Relaxed point defects in Lu6WO12 (R-3)

Each is one defect in a periodic cell, named by the atoms that it adds and removes. Nearby atoms may have rearranged, and its site needn't be the most stable one. Unless it was free, the lattice is the bulk crystal's, which may come from another functional.

Nb in place of one Lu atom (Lu23NbO48W4), relaxed in r2SCAN:
76
Lattice="-4.8004 -8.3146 0 4.8004 -8.3146 0 0 -5.543 12.1566" pbc="T T T"
W -4.794 -8.318 0.03
Lu 0.813 -13.197 0.178
Lu -2.238 -10.747 0.181
Lu 1.395 -9.342 0.153
O -1.215 -12.656 0.603
O 1.969 -11.359 0.607
O -0.766 -9.252 0.575
O 0.559 -1.542 1.049
O 3.198 -8.034 1.064
O -3.786 -7.081 1.12
O -1.015 -6.804 1.988
O 1.618 -5.868 2.014
O -0.553 -4.021 2.02
O -1.988 -10.831 2.425
O 1.189 -9.51 2.445
O 0.736 -12.951 2.469
Lu 2.223 -11.416 2.818
Lu -0.854 -8.986 2.828
Lu -1.439 -12.867 2.86
W -0.01 -5.562 3.043
Lu 2.521 -7.975 3.21
Lu 1.343 -14.851 3.311
Lu -3.97 -10.451 3.252
O 3.593 -9.888 3.629
O -2.842 -8.558 3.684
O -0.822 -14.794 3.875
O 0.59 -7.049 4.106
O -1.626 -5.333 4.098
O 1.06 -4.321 4.081
O -1.053 -12.072 4.926
O 1.646 -11.401 5.051
O -0.476 -9.411 5.07
O -3.997 -10.225 5.482
O 2.787 -8.173 5.502
O 1.09 -15.064 5.614
Lu 3.439 -10.198 5.885
Lu -2.488 -8.755 5.898
Nb -0.805 -15.066 6.1
W 0.014 -11.096 6.075
Lu 2.534 -13.497 6.324
Lu -3.299 -12.141 6.271
Lu 0.738 -7.723 6.274
O -2.543 -14.189 6.612
O 4.1 -12.107 6.64
O -1.263 -7.107 6.657
O -1.617 -10.755 7.095
O 1.023 -9.788 7.12
O 0.576 -12.506 7.162
O -1.162 -18.014 8.079
O 1.67 -16.969 8.069
O -0.431 -14.834 8.102
O 2.824 -13.581 8.516
O -3.553 -12.335 8.472
O 0.748 -7.331 8.478
W -0.016 -16.642 8.912
Lu 4.007 -11.751 8.934
Lu -1.447 -7.301 8.927
Lu -2.512 -14.211 8.957
Lu -2.271 -10.733 9.322
Lu 1.428 -9.309 9.294
Lu 0.836 -13.204 9.356
O -1.207 -12.64 9.742
O 1.995 -11.339 9.738
O -0.771 -9.236 9.714
O -1.63 -16.253 9.998
O 0.515 -18.207 10.069
O 1.085 -15.396 10.101
O -0.522 -20.633 11.144
O 3.755 -15.085 11.127
O -3.19 -14.13 11.143
O 0.78 -12.922 11.587
O -1.988 -10.825 11.571
O 1.212 -9.491 11.553
Lu -1.385 -12.847 11.94
Lu 2.252 -11.406 11.931
Lu -0.836 -8.975 11.93

Nb in place of one Lu atom (Lu23NbO48W4, charge +1, atomic moments summing to 1 μB), loosely relaxed in r2SCAN:
76
Lattice="-4.8004 -8.3146 0 4.8004 -8.3146 0 0 -5.543 12.1566" pbc="T T T"
Lu 0.83 -13.212 0.212
Lu -2.25 -10.74 0.213
Lu 1.398 -9.314 0.195
O -1.206 -12.646 0.608
O 1.968 -11.348 0.587
O -0.775 -9.24 0.593
O 3.192 -8.013 1.036
O 0.546 -1.524 1.047
O -3.759 -7.081 1.082
O -1.048 -6.774 1.988
O 1.627 -5.845 2.018
O -0.561 -4.018 2.013
O 1.195 -9.503 2.432
O 0.752 -12.94 2.466
O -1.992 -10.825 2.474
Lu -1.428 -12.842 2.835
Lu 2.223 -11.407 2.825
Lu -0.844 -8.965 2.841
W -0.003 -5.544 3.04
Lu 1.437 -14.849 3.25
Lu 2.527 -7.977 3.176
Lu -3.992 -10.413 3.261
O 3.56 -9.864 3.643
O -0.783 -14.79 3.734
O -2.838 -8.545 3.688
O 0.585 -7.099 4.071
O -1.592 -5.34 4.115
O 1.048 -4.307 4.086
O -0.556 -9.572 5.013
O 1.674 -11.462 5.057
O -1.062 -12.619 5.163
O -4.044 -10.178 5.478
O 2.938 -7.962 5.495
O 1.032 -15.008 5.584
Nb -0.867 -14.578 5.789
Lu 3.378 -10.109 5.876
Lu -2.507 -8.753 5.896
W 0.045 -11.105 6.1
Lu 2.539 -13.486 6.313
Lu -3.369 -12.096 6.286
Lu 0.807 -7.674 6.266
O -2.701 -14.155 6.622
O -1.235 -7.123 6.621
O 4.041 -12.019 6.67
O 1.155 -9.769 7.043
O -1.665 -10.753 7.053
O 0.584 -12.614 7.178
O -0.572 -15.165 7.867
O -1.042 -17.885 8.058
O 1.613 -16.905 8.064
O 2.859 -13.588 8.527
O -3.563 -12.324 8.498
O 0.764 -7.356 8.475
Lu -2.498 -14.232 8.897
Lu 4.007 -11.741 8.907
Lu -1.404 -7.306 8.877
W 0.01 -16.64 9.079
Lu 0.884 -13.142 9.345
Lu -2.224 -10.773 9.297
Lu 1.42 -9.295 9.298
O -1.184 -12.688 9.694
O 2.018 -11.314 9.717
O -0.763 -9.242 9.683
O 0.542 -18.149 10.127
O -1.608 -16.266 10.093
O 1.002 -15.348 10.107
O -0.517 -20.61 11.132
O 3.741 -15.083 11.105
O -3.203 -14.139 11.107
O -1.985 -10.833 11.537
O 1.213 -9.484 11.549
O 0.781 -12.905 11.578
Lu -1.393 -12.857 11.926
Lu 2.261 -11.4 11.943
Lu -0.84 -8.977 11.919
W -4.791 -13.858 12.144

Nb in place of one Lu atom (Lu47NbO96W8, charge +2), relaxed in r2SCAN:
152
Lattice="9.6008 -5.543 -6.0783 -9.6008 -5.543 -6.0783 0 11.0861 -6.0783" pbc="T T T"
Lu -2.261 0.329 -15.055
Lu 0.82 -2.106 -14.958
Lu 1.478 1.775 -15.001
O -1.234 -1.558 -14.578
O 1.988 -0.236 -14.525
O -0.766 1.816 -14.475
O -4.207 1.219 -14.152
O 1.049 -4.293 -14.146
O 3.19 3.008 -14.123
O -3.207 -3.083 -13.221
O 4.281 -1.243 -13.198
O -1 4.014 -13.08
O 0.746 -1.846 -12.734
O -1.849 0.342 -12.718
O 1.041 1.616 -12.631
Lu -1.427 -1.809 -12.359
Nb -0.864 2.039 -12.436
Lu 2.288 -0.426 -12.329
W 0.057 5.554 -12.081
Lu -3.991 0.603 -11.954
Lu 5.624 0.646 -11.957
Lu 6.218 4.532 -11.952
Lu 0.833 -7.665 -11.934
Lu -2.235 -5.241 -11.944
Lu 1.418 -3.776 -11.941
Lu -7.049 3.13 -11.912
Lu 2.561 3.126 -11.919
Lu -3.378 4.53 -11.944
O 1.975 -5.811 -11.554
O -0.777 -3.711 -11.572
O -5.981 1.216 -11.563
O 3.557 1.188 -11.6
O -2.673 2.478 -11.614
O 6.77 2.501 -11.576
O -5.547 4.607 -11.553
O 4.035 4.614 -11.562
O -1.208 -7.146 -11.546
O -3.674 -1.519 -11.162
O 1.036 -9.848 -11.083
O -4.241 -4.302 -11.117
O 3.187 -2.444 -11.14
O 5.867 -1.553 -11.11
O -9.061 4.03 -11.087
O -1.601 5.787 -11.136
O 7.994 5.844 -11.119
O 0.609 4.057 -11.036
O -0.554 1.475 -10.367
O 4.243 -6.805 -10.154
O -1.044 -1.256 -10.17
O 9.057 1.539 -10.158
O 3.766 7.084 -10.166
O -3.159 -8.644 -10.143
O -7.981 -0.28 -10.15
O 1.621 -0.306 -10.149
O -5.897 7.065 -10.145
O -4.018 0.942 -9.756
O 0.752 -7.409 -9.683
O -1.963 -5.313 -9.699
O 1.216 -3.958 -9.711
O 5.565 0.924 -9.732
O -6.791 3.044 -9.69
O 2.858 3.036 -9.693
O -3.575 4.291 -9.729
O 6.019 4.346 -9.723
Lu 3.403 0.997 -9.352
Lu -1.427 -7.327 -9.313
Lu 2.237 -5.886 -9.337
Lu -0.834 -3.459 -9.347
Lu -6.202 1.013 -9.324
Lu -2.496 2.39 -9.33
Lu 7.056 2.419 -9.346
Lu -5.613 4.877 -9.317
Lu 3.988 4.897 -9.324
W -4.789 -8.314 -9.117
W -9.592 0 -9.112
W 0.014 -0.027 -9.139
W -4.793 8.299 -9.124
Lu -3.958 -4.891 -8.897
Lu 5.647 -4.892 -8.908
Lu -7.039 -2.422 -8.887
Lu 2.576 -2.446 -8.913
Lu -3.388 -0.993 -8.921
Lu 6.226 -1 -8.902
Lu 0.879 3.475 -8.863
Lu -2.239 5.838 -8.901
Lu 1.425 7.341 -8.852
O 3.597 -4.365 -8.536
O -5.996 -4.349 -8.518
O -2.821 -3.027 -8.54
O 6.788 -3.037 -8.533
O -5.554 -0.919 -8.531
O 4.04 -0.927 -8.521
O -1.185 3.927 -8.522
O 2.007 5.315 -8.505
O -0.762 7.361 -8.538
O -3.696 -7.087 -8.08
O 5.847 -7.099 -8.074
O -9.051 -1.524 -8.063
O 0.525 -1.518 -8.072
O 8 0.29 -8.076
O -1.603 0.355 -8.139
O 1.003 1.275 -8.122
O -4.248 6.744 -8.103
O 3.249 8.601 -8.046
O -0.582 -4.155 -7.169
O 1.597 -5.866 -7.107
O -7.983 -5.845 -7.109
O 9.079 -4.017 -7.128
O -5.856 1.526 -7.113
O 3.733 1.553 -7.133
O -3.196 2.461 -7.133
O 4.282 4.337 -7.099
O -1.047 9.839 -7.121
O -4.014 -4.634 -6.669
O 5.58 -4.623 -6.682
O -6.77 -2.52 -6.665
O 2.823 -2.519 -6.675
O -3.577 -1.182 -6.686
O 6.016 -1.209 -6.671
O -1.983 5.781 -6.68
O 1.217 7.147 -6.654
O 0.786 3.727 -6.645
Lu -6.194 -4.551 -6.289
Lu 3.432 -4.546 -6.315
Lu -2.555 -3.105 -6.319
Lu 7.065 -3.124 -6.301
Lu -5.629 -0.665 -6.297
Lu 3.985 -0.659 -6.308
Lu -1.403 3.757 -6.289
Lu 2.262 5.231 -6.272
Lu -0.843 7.632 -6.296
W -4.774 2.756 -6.083
W 4.805 2.757 -6.091
Lu -2.23 0.329 -5.869
Lu 1.424 1.798 -5.861
Lu 0.869 -2.053 -5.835
O -1.191 -1.604 -5.504
O 2 -0.235 -5.488
O -0.75 1.829 -5.497
O 1.034 -4.288 -5.015
O -4.255 1.23 -5.032
O 3.237 3.078 -5.023
O -3.216 -3.077 -4.103
O 4.283 -1.247 -4.082
O -1.037 4.302 -4.085
O 0.788 -1.829 -3.622
O -1.968 0.239 -3.647
O 1.227 1.599 -3.641
Lu -1.405 -1.794 -3.268
Lu 2.257 -0.304 -3.253
Lu -0.825 2.107 -3.268
W 0.011 -0.01 -0.01

Nb in place of one Lu atom (Lu23NbO48W4, charge +2), loosely relaxed in HSE06:
76
Lattice="-4.8004 -8.3146 0 4.8004 -8.3146 0 0 -5.543 12.1566" pbc="T T T"
Lu 0.817 -13.209 0.221
Lu -2.251 -10.737 0.218
Lu 1.392 -9.316 0.192
O -1.215 -12.65 0.621
O 1.968 -11.346 0.588
O -0.782 -9.233 0.591
O 3.192 -8.007 1.034
O 0.532 -1.516 1.042
O -3.776 -7.087 1.086
O -1.054 -6.764 2.003
O 1.618 -5.856 2.048
O -0.555 -4.029 2.028
O 1.193 -9.491 2.426
O 0.751 -12.941 2.47
O -2.009 -10.826 2.464
Lu -1.423 -12.832 2.843
Lu 2.215 -11.398 2.8
Lu -0.853 -8.971 2.812
W -0.009 -5.545 3.051
Lu 1.434 -14.848 3.242
Lu -3.997 -10.409 3.248
Lu 2.518 -7.968 3.17
O 3.552 -9.868 3.658
O -2.833 -8.54 3.699
O -0.79 -14.784 3.785
O 0.564 -7.108 4.086
O -1.594 -5.334 4.123
O 1.037 -4.319 4.098
O 1.585 -11.433 5.04
O -0.585 -9.726 4.96
O -1.007 -12.612 5.175
O -4.035 -10.181 5.486
O 2.945 -7.949 5.519
O 1.007 -15.002 5.609
Nb -0.876 -14.593 5.802
Lu 3.418 -10.104 5.863
Lu -2.525 -8.735 5.885
W 0.056 -11.09 6.123
Lu 2.549 -13.506 6.315
Lu -3.379 -12.093 6.286
Lu 0.827 -7.618 6.283
O -2.664 -14.137 6.619
O -1.224 -7.14 6.612
O 4.027 -12.017 6.655
O -1.602 -10.779 7.065
O 1.055 -9.802 7.063
O 0.591 -12.538 7.203
O -0.567 -15.151 7.834
O -1.058 -17.863 8.042
O 1.603 -16.913 8.057
O 2.845 -13.592 8.515
O -3.565 -12.307 8.486
O 0.776 -7.357 8.467
Lu -2.496 -14.223 8.92
Lu 3.996 -11.747 8.91
Lu -1.399 -7.306 8.887
W 0.008 -16.646 9.074
Lu -2.226 -10.774 9.326
Lu 1.417 -9.286 9.349
Lu 0.883 -13.135 9.373
O -1.184 -12.684 9.701
O 2.019 -11.306 9.723
O -0.766 -9.238 9.689
O 0.519 -18.13 10.118
O -1.604 -16.249 10.071
O 0.982 -15.353 10.085
O -0.519 -20.614 11.136
O 3.738 -15.073 11.108
O -3.216 -14.133 11.115
O -2.003 -10.83 11.536
O 0.78 -12.907 11.58
O 1.212 -9.477 11.553
Lu -1.394 -12.847 11.935
Lu -0.845 -8.978 11.927
Lu 2.258 -11.403 11.956
W 0.002 -5.54 12.146

Nb in place of one Lu atom (Lu23NbO48W4, charge +1, atomic moments summing to 1 μB), loosely relaxed in HSE06:
76
Lattice="-4.8004 -8.3146 0 4.8004 -8.3146 0 0 -5.543 12.1566" pbc="T T T"
Lu 0.828 -13.208 0.213
Lu -2.25 -10.739 0.213
Lu 1.392 -9.315 0.196
O -1.208 -12.646 0.61
O 1.971 -11.346 0.59
O -0.779 -9.239 0.597
O 3.2 -8.014 1.035
O 0.543 -1.515 1.045
O -3.767 -7.086 1.081
O -1.044 -6.772 1.994
O 1.618 -5.841 2.02
O -0.562 -4.028 2.018
O 1.196 -9.497 2.432
O 0.752 -12.942 2.463
O -1.997 -10.827 2.475
Lu -1.428 -12.841 2.838
Lu 2.219 -11.404 2.829
Lu -0.844 -8.97 2.847
W -0.004 -5.545 3.041
Lu 2.533 -7.972 3.175
Lu 1.432 -14.851 3.25
Lu -3.996 -10.408 3.263
O 3.555 -9.863 3.649
O -2.836 -8.543 3.694
O -0.787 -14.782 3.757
O 0.591 -7.089 4.068
O -1.586 -5.349 4.111
O 1.036 -4.312 4.083
O -0.549 -9.564 5.028
O 1.67 -11.465 5.063
O -1.055 -12.636 5.157
O -4.041 -10.185 5.476
O 2.958 -7.94 5.499
O 1.013 -15.005 5.588
Nb -0.867 -14.571 5.794
Lu 3.376 -10.108 5.881
Lu -2.508 -8.755 5.9
W 0.045 -11.108 6.106
Lu 2.534 -13.483 6.31
Lu -3.374 -12.099 6.282
Lu 0.806 -7.679 6.26
O -2.672 -14.15 6.625
O -1.232 -7.124 6.623
O 4.037 -12.017 6.673
O -1.66 -10.762 7.043
O 1.165 -9.774 7.034
O 0.574 -12.633 7.168
O -0.57 -15.175 7.852
O -1.032 -17.88 8.06
O 1.611 -16.902 8.068
O 2.856 -13.589 8.525
O -3.562 -12.323 8.495
O 0.769 -7.359 8.466
Lu -2.495 -14.233 8.898
Lu 4.006 -11.749 8.906
Lu -1.396 -7.302 8.876
W 0.011 -16.64 9.073
Lu 0.882 -13.143 9.34
Lu -2.222 -10.776 9.296
Lu 1.421 -9.296 9.295
O -1.184 -12.689 9.697
O 2.02 -11.313 9.717
O -0.762 -9.242 9.681
O 0.539 -18.134 10.122
O -1.6 -16.265 10.084
O 0.988 -15.351 10.1
O -0.517 -20.617 11.136
O 3.746 -15.077 11.109
O -3.212 -14.136 11.111
O -1.99 -10.834 11.532
O 1.212 -9.48 11.543
O 0.783 -12.907 11.574
Lu -1.39 -12.856 11.928
Lu 2.257 -11.397 11.941
Lu -0.842 -8.981 11.918
W -4.792 -13.858 12.145

Nb in place of one Lu atom (Lu23NbO48W4), relaxed in HSE06:
76
Lattice="-4.8004 -8.3146 0 4.8004 -8.3146 0 0 -5.543 12.1566" pbc="T T T"
W 0.004 -16.631 0.031
Lu 1.387 -9.345 0.148
Lu 0.807 -13.191 0.173
Lu -2.233 -10.75 0.176
O -1.22 -12.662 0.607
O 1.972 -11.357 0.608
O -0.772 -9.249 0.578
O 0.555 -1.535 1.044
O 3.205 -8.034 1.063
O -3.791 -7.085 1.116
O -1.009 -6.801 1.996
O 1.61 -5.864 2.022
O -0.552 -4.029 2.026
O -1.995 -10.835 2.424
O 1.192 -9.504 2.442
O 0.736 -12.956 2.468
Lu 2.217 -11.415 2.819
Lu -0.852 -8.994 2.83
Lu -1.438 -12.87 2.865
W -0.012 -5.563 3.046
Lu 2.526 -7.977 3.215
Lu 1.335 -14.853 3.313
Lu -3.972 -10.445 3.252
O 3.59 -9.894 3.636
O -2.837 -8.554 3.689
O -0.826 -14.793 3.898
O 0.592 -7.042 4.11
O -1.621 -5.339 4.096
O 1.052 -4.324 4.079
O -1.048 -12.065 4.931
O 1.64 -11.396 5.056
O -0.474 -9.416 5.074
O -3.99 -10.229 5.482
O 2.799 -8.172 5.513
O 1.077 -15.061 5.624
Lu 3.446 -10.204 5.884
Lu -2.489 -8.754 5.897
Nb -0.801 -15.08 6.113
W 0.013 -11.095 6.075
Lu 2.54 -13.501 6.325
Lu -3.298 -12.144 6.267
Lu 0.742 -7.722 6.28
O -2.519 -14.193 6.613
O 4.101 -12.109 6.641
O -1.261 -7.111 6.659
O -1.609 -10.757 7.094
O 1.023 -9.793 7.113
O 0.573 -12.502 7.154
O -1.152 -18.01 8.076
O 1.66 -16.959 8.064
O -0.43 -14.839 8.099
O 2.819 -13.582 8.512
O -3.549 -12.333 8.465
O 0.753 -7.333 8.474
W -0.019 -16.636 8.895
Lu 4.009 -11.754 8.931
Lu -1.446 -7.298 8.927
Lu -2.514 -14.208 8.957
Lu -2.268 -10.732 9.323
Lu 1.426 -9.309 9.291
Lu 0.836 -13.196 9.356
O -1.209 -12.642 9.743
O 2.002 -11.335 9.737
O -0.774 -9.231 9.712
O -1.619 -16.257 9.986
O 0.511 -18.192 10.055
O 1.077 -15.396 10.087
O -0.522 -20.639 11.146
O 3.757 -15.079 11.132
O -3.199 -14.129 11.146
O 1.212 -9.485 11.547
O 0.78 -12.925 11.583
O -1.996 -10.826 11.567
Lu -1.387 -12.847 11.941
Lu 2.244 -11.404 11.933
Lu -0.836 -8.981 11.928
